Relaxed structures from a DFT study of randomly placed Ni atoms on Al sites in Ni2Al3 (P-3m1); 6.0 per 100 lattice sites, or 10% of the Al sites

They can include metastable forms, forms that only their symmetry keeps from distorting, and reference structures, such as a clean host or a free molecule. Many lattices were held, and may come from another functional. Learned potentials proposed many of the starting structures, and made any amorphous part.

A periodic cell (108 Al and 92 Ni atoms), relaxed in PBEsol with the lattice free:
200
Lattice="-5.9826 10.326 4.8481 11.9394 6.8713 -0.0046 -1.991 3.4471 -14.551" pbc="T T T"
Al -1.985 3.449 -14.461
Al 3.979 6.84 -14.401
Ni 7.961 9.171 -13.851
Ni 1.958 5.764 -13.839
Al -2.011 8.031 -12.865
Al 0.016 4.631 -12.822
Al 6.018 8.028 -12.847
Al 1.89 8.051 -12.834
Al 4.073 11.538 -12.779
Al 7.816 11.557 -12.77
Al -1.968 5.728 -11.42
Al 2.2 5.712 -11.421
Al 3.953 9.043 -11.429
Al -0.101 9.225 -11.387
Al 8.003 9.16 -11.424
Al -3.904 9.293 -11.408
Ni 5.947 12.621 -11.423
Al 1.904 12.676 -11.417
Ni 0.042 4.583 -10.407
Ni -2.008 8.036 -10.418
Ni 1.959 8.011 -10.413
Ni 5.976 8.018 -10.415
Ni 7.994 11.448 -10.397
Ni -4.002 11.527 -10.425
Ni 0.005 11.48 -10.433
Ni 3.937 11.458 -10.396
Ni -2.011 14.888 -10.41
Ni 1.982 14.912 -10.43
Ni 5.969 14.948 -10.403
Ni 3.948 18.36 -10.423
Al 5.965 10.372 -9.92
Al 7.904 13.735 -9.872
Al 4.01 13.732 -9.822
Al -1.989 3.444 -9.704
Al -0.003 6.884 -9.69
Ni 3.972 6.884 -9.703
Al -5.98 10.342 -9.692
Al 1.972 10.316 -9.747
Ni -1.994 10.358 -9.703
Ni -0.018 13.766 -9.664
Al 1.975 17.205 -9.745
Al -3.972 13.799 -9.578
Ni 3.993 9.21 -9.084
Ni 1.982 5.741 -8.983
Ni -2.024 5.758 -8.995
Ni -3.994 9.161 -9.005
Ni 0.013 9.185 -8.989
Ni 7.915 9.175 -8.997
Ni -5.971 12.62 -8.989
Ni 2.008 12.608 -9
Ni 5.954 12.603 -8.987
Ni -1.991 12.65 -8.99
Ni 3.959 16.031 -8.993
Ni -0.005 16.057 -8.993
Al -0.051 4.598 -7.983
Al 2.205 8.037 -7.974
Al -2.008 8.121 -8.026
Al 5.767 8.064 -7.973
Al 3.984 11.336 -7.952
Al -3.877 11.41 -8.022
Al -0.067 11.513 -8.041
Al 7.921 11.459 -7.989
Ni -1.989 14.914 -7.989
Al 1.89 14.882 -8.016
Al 5.964 14.899 -7.998
Al 3.98 18.32 -7.995
Al 0.108 2.207 -6.622
Al 1.946 5.708 -6.561
Al -2.032 5.752 -6.565
Al 7.939 9.143 -6.574
Al -4.014 9.174 -6.551
Al 0.031 9.178 -6.605
Ni 3.984 9.182 -6.566
Al -5.928 12.61 -6.583
Al 1.988 12.62 -6.582
Al 5.948 12.63 -6.564
Al -2.011 12.777 -6.591
Al 3.962 16.017 -6.562
Al -0.234 16.053 -6.571
Al 6.043 5.756 -6.545
Ni -0.033 4.56 -5.562
Ni 3.978 4.583 -5.571
Ni 9.959 8.007 -5.578
Ni -2.001 8.054 -5.57
Ni -3.968 11.487 -5.586
Ni -0.009 11.484 -5.578
Ni 3.971 11.502 -5.568
Ni 1.966 14.903 -5.577
Ni 3.994 18.33 -5.557
Ni 1.984 8.017 -5.549
Ni 5.996 8.016 -5.54
Ni 7.948 11.455 -5.548
Ni -2.015 14.879 -5.453
Ni 5.956 14.917 -5.543
Al 3.989 6.907 -4.972
Al -0.011 6.873 -4.904
Al 2.045 10.319 -4.925
Al 5.883 10.314 -4.865
Al 1.973 17.205 -4.869
Al 1.996 3.463 -4.823
Al -3.979 6.886 -4.824
Al -2.014 10.363 -4.798
Al 0.006 13.762 -4.795
Al 8.004 6.898 -4.683
Al -5.926 10.348 -4.722
Al 9.93 10.261 -4.729
Al 3.965 13.733 -4.72
Al -3.989 13.716 -4.638
Ni 0.02 2.323 -4.169
Ni 0.005 9.189 -4.234
Ni 7.9 9.197 -4.168
Ni -6.014 12.631 -4.169
Ni -1.992 5.743 -4.146
Ni 5.98 5.714 -4.142
Ni 1.998 5.767 -4.139
Ni 3.947 9.145 -4.139
Ni -3.948 9.171 -4.139
Ni -1.959 12.616 -4.14
Ni 1.973 12.591 -4.149
Ni 5.966 12.612 -4.148
Ni 3.977 16.05 -4.146
Ni -0.006 16.084 -4.14
Al 4.002 4.599 -3.154
Al 1.961 14.933 -3.154
Al 0.006 4.607 -3.134
Al 5.929 8.012 -3.121
Ni 9.949 8.017 -3.146
Al -1.857 8.086 -3.102
Al 1.85 8.11 -3.087
Al 0.056 11.346 -3.096
Ni 3.969 11.445 -3.141
Ni -3.983 11.484 -3.142
Al 7.886 11.472 -3.117
Al 6.036 14.919 -3.123
Al -1.973 15.014 -3.11
Al 3.938 18.342 -3.133
Al -0.117 2.192 -1.777
Al 8.09 9.078 -1.788
Al 3.977 9.268 -1.761
Al -2.029 5.736 -1.726
Al 2.023 5.734 -1.728
Al 6.011 5.688 -1.716
Ni -0.031 9.195 -1.716
Al -3.908 9.37 -1.73
Al -2.115 12.445 -1.746
Al 2.197 12.63 -1.742
Al 5.734 12.629 -1.732
Al 3.988 15.976 -1.698
Ni -0.007 4.587 -0.732
Ni 4 4.588 -0.701
Ni -2.023 8.05 -0.716
Ni 2.011 8.016 -0.709
Ni 5.977 8.014 -0.706
Ni 3.964 11.427 -0.657
Ni -0.026 11.473 -0.72
Ni 7.943 11.466 -0.713
Ni 1.995 14.908 -0.71
Ni 5.975 14.93 -0.719
Ni 9.957 8.018 -0.626
Ni -4.033 11.485 -0.634
Al -0.019 6.927 -0.164
Al 1.969 3.439 -0.057
Al 1.934 10.291 -0.124
Al -0.003 13.75 -0.078
Al -1.996 3.469 -0.021
Al -3.991 6.891 -0.035
Al 3.991 6.895 -0.004
Al 7.951 6.851 0.004
Ni -1.994 10.32 -0.031
Al 5.973 10.307 -0.045
Ni 3.979 13.735 -0.009
Al 5.905 17.221 0.191
Ni 7.946 9.169 0.629
Ni -0.012 2.302 0.697
Ni 1.951 5.747 0.691
Ni 5.959 5.725 0.719
Ni -1.988 5.766 0.712
Ni -4.009 9.181 0.701
Ni -0.013 9.169 0.708
Ni 3.973 9.184 0.7
Ni -1.991 12.63 0.693
Ni 1.955 12.564 0.696
Ni 6.001 12.589 0.695
Ni 3.961 16.012 0.694
Al 1.989 8.024 1.681
Al -2.009 8.159 1.677
Al -3.886 11.443 1.713
Al -0.104 11.407 1.677
Al 3.985 11.569 1.68
Al 2.07 14.789 1.696
Al 5.873 14.831 1.68
Al 7.989 11.336 1.756
Al -4.04 9.165 3.14
Al 5.997 12.602 3.137
Al 3.968 16.216 3.086
Al 0.054 9.126 3.186
Al 1.927 12.478 3.16
Al -1.969 12.641 3.153
Ni -3.993 11.465 4.135
Ni 1.976 14.879 4.122

A periodic cell (108 Al and 92 Ni atoms), relaxed in PBEsol with the lattice free:
200
Lattice="3.9718 -6.9002 9.7106 -11.9262 -6.8956 0.0078 5.96 -10.3269 -9.6948" pbc="T T T"
Al -5.96 -17.226 -9.675
Ni -1.981 -14.873 -9.071
Ni 3.972 -11.496 -8.97
Al -3.856 -15.874 -7.96
Al 3.959 -9.225 -7.969
Al -1.919 -12.723 -7.905
Al 1.761 -12.585 -7.918
Al -3.863 -18.376 -6.626
Al 2.25 -14.984 -6.6
Ni -1.985 -14.903 -6.567
Ni -0.033 -11.509 -6.565
Al -6.014 -14.957 -6.548
Al 3.967 -11.628 -6.538
Ni -3.993 -16.101 -5.561
Ni -5.967 -12.651 -5.564
Ni 5.978 -12.651 -5.571
Ni 0.058 -16.122 -5.527
Ni 2.011 -12.69 -5.546
Ni -2.037 -12.621 -5.516
Ni -0.001 -9.153 -5.538
Ni 3.951 -9.204 -5.547
Al -0.036 -13.785 -5.227
Al -3.957 -13.818 -4.971
Al -1.947 -10.359 -4.981
Al 1.934 -10.388 -5.008
Al -1.976 -17.175 -4.947
Al 5.957 -10.35 -4.87
Ni 3.982 -13.812 -4.77
Ni -5.96 -10.335 -4.841
Al 3.961 -6.894 -4.831
Al 2.009 -17.219 -4.636
Ni -3.974 -18.388 -4.169
Ni 1.942 -14.906 -4.176
Ni 5.995 -14.915 -4.158
Ni -0.009 -18.401 -4.133
Ni -5.958 -14.927 -4.134
Ni -1.967 -14.915 -4.135
Ni -7.968 -11.48 -4.129
Ni -3.955 -11.505 -4.135
Ni -0.001 -11.535 -4.134
Ni 3.96 -11.471 -4.135
Ni -1.99 -8.071 -4.134
Ni 1.97 -8.067 -4.135
Al 2.028 -12.682 -3.159
Al 5.907 -12.682 -3.171
Al -5.958 -12.54 -3.164
Al -4.037 -9.257 -3.164
Al -2.017 -19.511 -3.148
Al -3.971 -16.083 -3.145
Al -0.023 -16.06 -3.12
Ni 3.964 -16.059 -3.096
Al -1.981 -12.645 -3.124
Al -7.859 -9.193 -3.15
Al -0.012 -9.226 -3.13
Al 3.956 -9.201 -3.136
Al -1.968 -5.794 -3.119
Al 1.966 -5.752 -3.122
Al 4.118 -18.254 -1.821
Al 2.118 -15.016 -1.75
Al -1.897 -21.785 -1.667
Al -4.007 -18.388 -1.715
Al -0.016 -18.447 -1.685
Al 5.834 -15.028 -1.743
Al -5.971 -14.894 -1.713
Al -2.007 -14.936 -1.698
Al -7.988 -11.468 -1.697
Al -3.97 -11.497 -1.68
Al 0.016 -11.506 -1.708
Al 3.971 -11.486 -1.7
Al -5.91 -8.005 -1.699
Al -2.023 -8.049 -1.705
Al 1.953 -8.022 -1.693
Al -0.03 -4.433 -1.744
Ni -2.02 -19.521 -0.715
Ni 1.948 -19.516 -0.673
Ni -3.985 -16.08 -0.703
Ni 0.004 -16.09 -0.709
Ni 7.947 -16.107 -0.692
Ni 2.005 -12.659 -0.712
Ni 5.946 -12.66 -0.712
Ni -5.972 -12.602 -0.691
Ni -1.989 -12.647 -0.678
Ni -7.953 -9.169 -0.718
Ni -3.99 -9.178 -0.692
Ni -0.008 -9.175 -0.688
Ni 3.964 -9.175 -0.697
Ni -5.909 -5.747 -0.667
Ni -1.99 -5.718 -0.71
Ni 1.943 -5.711 -0.675
Ni 3.978 -16.098 -0.606
Ni -0.028 -2.298 -0.632
Al -7.939 -6.845 -0.118
Ni -0.007 -20.685 -0.043
Al 1.972 -17.251 -0.011
Al -1.984 -17.242 0.024
Al 5.975 -17.247 0.041
Al -3.994 -13.782 0.044
Al 0.016 -13.805 -0.019
Al 7.935 -13.81 -0.012
Al -1.993 -10.352 0.012
Al 1.978 -10.333 0.005
Al 5.957 -10.337 -0.008
Al 3.95 -6.864 -0.015
Al 3.979 -13.797 0.089
Al -9.904 -10.287 0.125
Al -5.993 -10.289 0.111
Al -0.044 -6.852 0.147
Al -3.941 -6.84 0.196
Al -2.005 -3.508 0.289
Ni 3.929 -18.42 0.624
Ni -1.995 -21.847 0.734
Ni -3.975 -18.389 0.721
Ni 0.01 -18.404 0.747
Ni -1.986 -14.951 0.726
Ni 1.994 -14.953 0.719
Ni -5.991 -14.919 0.716
Ni 5.96 -14.95 0.729
Ni -7.953 -11.46 0.696
Ni -3.994 -11.491 0.733
Ni 0.003 -11.505 0.713
Ni 3.97 -11.477 0.722
Ni -1.995 -8.068 0.693
Ni -9.884 -7.988 0.676
Ni -5.985 -7.99 0.705
Ni 1.974 -8.019 0.725
Ni 0.044 -4.575 0.713
Ni -4.062 -4.546 0.696
Al -1.917 -19.611 1.684
Al -4.008 -16.082 1.714
Al 0.03 -16.079 1.711
Al -1.962 -12.68 1.741
Al 1.982 -12.633 1.721
Al 5.99 -12.61 1.73
Ni -7.936 -9.232 1.745
Al -3.961 -9.194 1.735
Al -0.02 -9.21 1.732
Al 3.954 -9.168 1.726
Ni -1.984 -5.745 1.717
Al 0.066 -2.264 1.737
Al 3.96 -16.264 1.797
Al -6.085 -12.587 1.781
Al 2.083 -5.655 1.808
Al -6.089 -5.589 1.791
Al 5.947 -14.901 3.148
Al -3.955 -11.504 3.126
Ni -7.971 -11.436 3.129
Al -6.019 -8.055 3.087
Al -1.972 -7.869 3.091
Al -0.222 -4.644 3.115
Al -3.889 -18.349 3.176
Al -0.109 -18.314 3.179
Al -5.981 -14.954 3.155
Al -1.989 -15.046 3.187
Al 1.989 -14.9 3.154
Al 0.018 -11.469 3.164
Al 3.965 -11.457 3.157
Al 1.941 -8.039 3.151
Ni -3.968 -9.167 4.149
Ni -4.001 -16.104 4.157
Ni 0.009 -16.07 4.16
Ni -5.978 -12.656 4.175
Ni -1.98 -12.642 4.161
Ni 1.983 -12.594 4.172
Ni 5.962 -12.605 4.16
Ni -7.942 -9.186 4.156
Ni 0.002 -9.162 4.165
Ni 3.935 -9.188 4.165
Ni 1.931 -5.794 4.196
Ni -1.961 -5.785 4.261
Al -9.903 -10.392 4.673
Al -5.982 -10.358 4.691
Al -3.975 -13.799 4.814
Al -7.949 -13.768 4.877
Al 0.001 -13.782 4.894
Al 3.969 -13.779 4.866
Al -1.956 -10.334 4.889
Al 5.909 -10.298 5.014
Al 1.965 -10.282 5.175
Al -0.045 -6.931 5.253
Ni -3.986 -11.489 5.489
Ni -2.03 -8.1 5.513
Ni 2.015 -7.992 5.545
Ni -5.958 -14.899 5.563
Ni -1.986 -14.907 5.589
Ni -7.92 -11.471 5.585
Ni -0.016 -11.512 5.564
Ni 3.959 -11.506 5.561
Al -5.819 -12.584 6.627
Al -2.111 -12.557 6.637
Al -3.978 -9.357 6.621
Ni -0.007 -9.186 6.602
Ni 3.963 -9.18 6.602
Al 2.048 -5.697 6.614
Al -6.088 -15.027 7.939
Al 0.084 -11.368 7.948
Al 1.98 -8.23 7.925
Ni -3.993 -11.487 7.975
Ni -5.974 -12.656 9.023
Ni 0.029 -9.197 9.068
Al -2.032 -10.345 9.414

A periodic cell (108 Al and 92 Ni atoms), relaxed in PBEsol with the lattice free:
200
Lattice="3.9782 -6.8816 9.7001 9.9416 -3.4445 -9.701 9.9386 10.321 4.8519" pbc="T T T"
Al 11.82 -2.193 -7.949
Al 11.858 -4.544 -6.548
Ni 9.912 -1.167 -6.535
Ni 7.946 -2.317 -5.571
Ni 13.929 1.129 -5.552
Ni 11.92 -2.294 -5.544
Al 11.875 0.036 -5.126
Ni 9.951 -3.407 -4.858
Al 11.935 -6.869 -4.848
Ni 7.992 -0.061 -4.837
Al 15.891 0 -4.82
Al 17.862 3.441 -4.789
Ni 11.938 -4.557 -4.153
Ni 10.001 -1.157 -4.153
Ni 13.854 -1.142 -4.173
Ni 11.928 2.284 -4.151
Ni 5.969 -1.19 -4.139
Ni 15.863 2.301 -4.129
Ni 17.893 5.738 -4.12
Al 9.977 -5.631 -3.157
Al 8.027 -2.257 -3.194
Al 9.871 1.074 -3.154
Al 17.914 1.14 -3.153
Al 13.914 -5.721 -3.14
Ni 11.904 -2.306 -3.125
Al 15.885 -2.293 -3.146
Al 13.869 1.151 -3.148
Al 15.76 4.621 -3.075
Al 19.878 4.566 -3.125
Al 7.964 -4.585 -1.712
Al 11.958 -4.433 -1.743
Al 5.966 -1.19 -1.729
Al 10.102 -1.241 -1.736
Al 13.817 -1.201 -1.745
Al 17.821 -1.101 -1.678
Al 11.884 2.246 -1.724
Al 15.922 2.183 -1.695
Al 7.946 2.309 -1.695
Ni 13.931 5.713 -1.711
Al 17.947 5.746 -1.695
Ni 9.945 -5.699 -0.725
Ni 13.907 -5.701 -0.688
Ni 3.952 -2.302 -0.686
Ni 8.001 -2.315 -0.725
Ni 15.86 -2.275 -0.699
Ni 5.963 1.145 -0.712
Ni 9.959 1.111 -0.712
Ni 13.889 1.106 -0.717
Ni 17.899 1.143 -0.703
Ni 15.958 4.544 -0.688
Ni 11.913 4.571 -0.686
Ni 19.867 4.584 -0.706
Ni 11.949 -2.299 -0.647
Al 13.924 3.461 -0.161
Al 15.859 6.841 -0.166
Al 11.917 -6.883 -0.099
Al 7.955 -0.013 -0.074
Al 13.913 -10.319 -0.003
Al 5.969 -3.449 -0.025
Al 3.953 0.001 -0.036
Ni 15.916 0.023 0.013
Al 9.939 3.424 0.004
Al 5.946 3.432 0.075
Al 9.993 -3.417 0.229
Al 13.878 -3.428 0.228
Al 11.94 -0.058 0.226
Al 19.834 0.02 0.164
Al 17.906 3.398 0.164
Ni 5.956 -1.155 0.632
Ni 13.914 -8.004 0.661
Ni 11.946 -4.652 0.698
Ni 7.964 -4.563 0.71
Ni 15.894 -4.592 0.662
Ni 17.853 -1.16 0.713
Ni 1.989 -1.119 0.73
Ni 9.899 -1.131 0.696
Ni 13.974 -1.139 0.696
Ni 3.954 2.284 0.701
Ni 7.941 2.275 0.716
Ni 11.944 2.282 0.701
Ni 15.885 2.304 0.692
Ni 19.923 2.318 0.704
Ni 9.958 5.731 0.689
Ni 13.915 5.72 0.715
Ni 17.883 5.749 0.713
Al 12.037 -9.111 1.734
Al 9.97 -5.768 1.705
Ni 11.943 -2.313 1.74
Al 19.843 -2.301 1.728
Al 9.897 1.137 1.729
Al 14.032 1.131 1.695
Ni 17.883 1.163 1.706
Al 7.984 4.581 1.715
Al 11.929 4.564 1.719
Al 15.88 4.598 1.719
Al 13.906 8.02 1.716
Al 14.062 -5.849 1.812
Al 17.756 -5.66 1.762
Al 15.945 -2.369 1.766
Al 4.087 -2.229 1.779
Al 7.815 -2.191 1.775
Al 5.971 0.982 1.753
Al 8.012 -4.589 3.134
Ni 15.86 -4.579 3.123
Al 11.926 -4.492 3.094
Al 10.083 -1.254 3.084
Ni 5.955 -1.154 3.136
Al 13.784 -1.215 3.084
Al 17.9 -0.958 3.08
Al 11.949 2.249 3.125
Al 19.762 2.237 3.076
Al 4.016 2.292 3.105
Al 7.919 2.312 3.139
Al 16.067 2.253 3.103
Al 5.984 5.713 3.133
Al 13.899 5.737 3.149
Al 9.951 5.898 3.083
Al 11.813 9.083 3.104
Al 10.004 -8 3.157
Ni 5.972 -5.719 4.138
Ni 9.982 -5.741 4.132
Ni 13.929 1.131 4.12
Ni 21.869 1.134 4.116
Ni 7.952 4.603 4.136
Ni 11.923 4.592 4.136
Ni 15.917 4.572 4.146
Ni 13.839 -5.737 4.163
Ni 3.947 -2.289 4.153
Ni 8.004 -2.313 4.162
Ni 11.94 -2.312 4.214
Ni 15.883 -2.251 4.154
Ni 19.887 -2.293 4.154
Ni 9.945 1.128 4.15
Ni 5.954 1.167 4.156
Ni 17.91 1.166 4.244
Ni 9.932 8.028 4.211
Al 17.841 -3.451 4.622
Al 5.972 -3.382 4.683
Al 7.924 -0.03 4.673
Al 13.965 -3.476 4.777
Al 3.982 0.001 4.78
Al 15.896 0.004 4.846
Al 9.937 3.437 4.788
Al 13.927 3.43 4.826
Al 7.963 -6.882 4.859
Al 9.944 -3.457 4.921
Al 11.935 -0.006 4.896
Al 19.91 -0.009 4.866
Al 17.914 3.45 4.921
Al 11.937 6.886 4.927
Ni 17.896 -1.172 5.481
Ni 9.93 5.726 5.537
Ni 4.005 -4.554 5.556
Ni 7.935 -4.59 5.558
Ni 11.939 -4.614 5.555
Ni 13.935 -1.177 5.556
Ni 5.961 -1.134 5.562
Ni 9.926 -1.134 5.559
Ni 7.942 2.283 5.562
Ni 11.932 2.295 5.56
Ni 15.909 2.294 5.571
Ni 19.91 2.282 5.558
Ni 13.923 5.726 5.578
Al 5.908 -5.779 6.531
Al 10.02 -5.804 6.529
Al 7.928 -2.277 6.571
Al 11.941 -2.31 6.576
Al 16.052 -2.26 6.615
Al 17.889 0.993 6.649
Al 13.928 1.129 6.554
Al 9.912 1.168 6.576
Al 11.895 4.579 6.552
Al 15.924 4.621 6.564
Al 3.985 -4.564 7.979
Al 7.975 -4.607 7.963
Al 13.92 -1.152 7.983
Al 5.929 -1.106 7.987
Al 9.957 -1.135 7.998
Al 11.981 2.32 8.017
Al 15.837 2.351 8.008
Al 13.885 5.641 8.015
Al 9.929 5.726 8.002
Ni 5.953 -5.748 8.972
Ni 7.961 -2.285 9.001
Ni 11.925 -2.284 9.007
Ni 9.948 1.172 8.999
Ni 13.915 1.153 8.997
Ni 17.881 1.166 9.011
Ni 11.905 4.58 8.996
Al 5.973 -3.437 9.614
Al 7.946 0.02 9.657
Al 15.918 -0.01 9.655
Ni 13.917 3.429 9.748
Al 11.954 0.024 9.83
Ni 9.924 -1.147 10.414
Ni 11.913 2.308 10.402
Ni 15.902 2.274 10.397
Ni 13.908 1.188 11.407
Al 12.019 4.555 11.394
Al 12.023 2.205 12.801
